Tetragonal SrCuSe2 from first principles

This crystal was built from SrAgO2 (Cmme; itself a constructed crystal) by replacing Ag by Cu, then replacing O by Se.

Method
We optimised the atoms and lattice with plane-wave r2SCAN in VASP, keeping the symmetry. We then ran the hybrid HSE06 (VASP) on the result. For comparison we relaxed it with PBEsol (VASP) and the machine-learned potential SevenNet-0.

Computing times, on virtual CPUs of a shared Intel Xeon server
Method | k-points | One run
r2SCAN (VASP) | 8×8×9 | not given
r2SCAN (GPAW) | 8×8×9 | 1.9 min on 8 CPUs
PBEsol (VASP) | 8×8×9 | not given
TPSS (VASP) | 8×8×9 | not given
MS-B86bl (VASP) | 8×8×9 | not given
HSE06 (VASP) | 8×8×8 | not given
N12-SX (VASP) | 8×8×8 | not given
SevenNet-0 | n/a | under 1 s on 1 CPU
One run is the wall time to compute the 4-atom cell from scratch, at fixed geometry with those k-points, plus any analysis of its bands, orbitals and charges, which differs between methods. HSE06 (VASP) takes its exact exchange from every second k-point along each axis. N12-SX (VASP) takes its exact exchange from every second k-point along each axis.

The Fermi velocity is from interpolated bands, which at times puts it 10 to 20% too low. HSE06 tends to make a metal's bands too wide and its moments too large, so a GGA is often nearer to measurement. The density of states is a broadened average over interpolated bands, and can be 20% or more from the value at the Fermi level itself.

Properties
Property | r2SCAN | HSE06 | PBEsol | SevenNet-0
Formation energy (eV/atom) | −1.138 | n/a | −0.966 | −0.947
Volume per atom (Å³) | 25.11 | n/a | 24.31 | 25.48
Bulk modulus (GPa) | n/a | n/a | n/a | 45
Density of states at E_F (states/eV per atom) | 0.29 | 0.20 | 0.29 | n/a
Highest phonon at Γ (cm⁻¹) | n/a | n/a | 227 | 151
Mean Fermi velocity (10⁵ m/s) | 7.3 | 10.5 | 7.4 | n/a

It has no band gap in r2SCAN, and the states at the Fermi level are mainly Se p. It has none in HSE06 or N12-SX either.

Stability
At 0 K, PBEsol finds no imaginary vibration at the zone centre, though local-orbital PBEsol in the program SIESTA finds it unstable, with imaginary vibration at the zone centre (down to 42i cm⁻¹).

Structure
The crystal is tetragonal (P4/mmm). Its primitive cell in POSCAR format:
SrCuSe2
1.0
4.9 0 0
0 4.9 0
0 0 4.1834
Se Sr Cu
2 1 1
Direct
0.5 0 0
0 0.5 0
0 0 0.5
0.5 0.5 0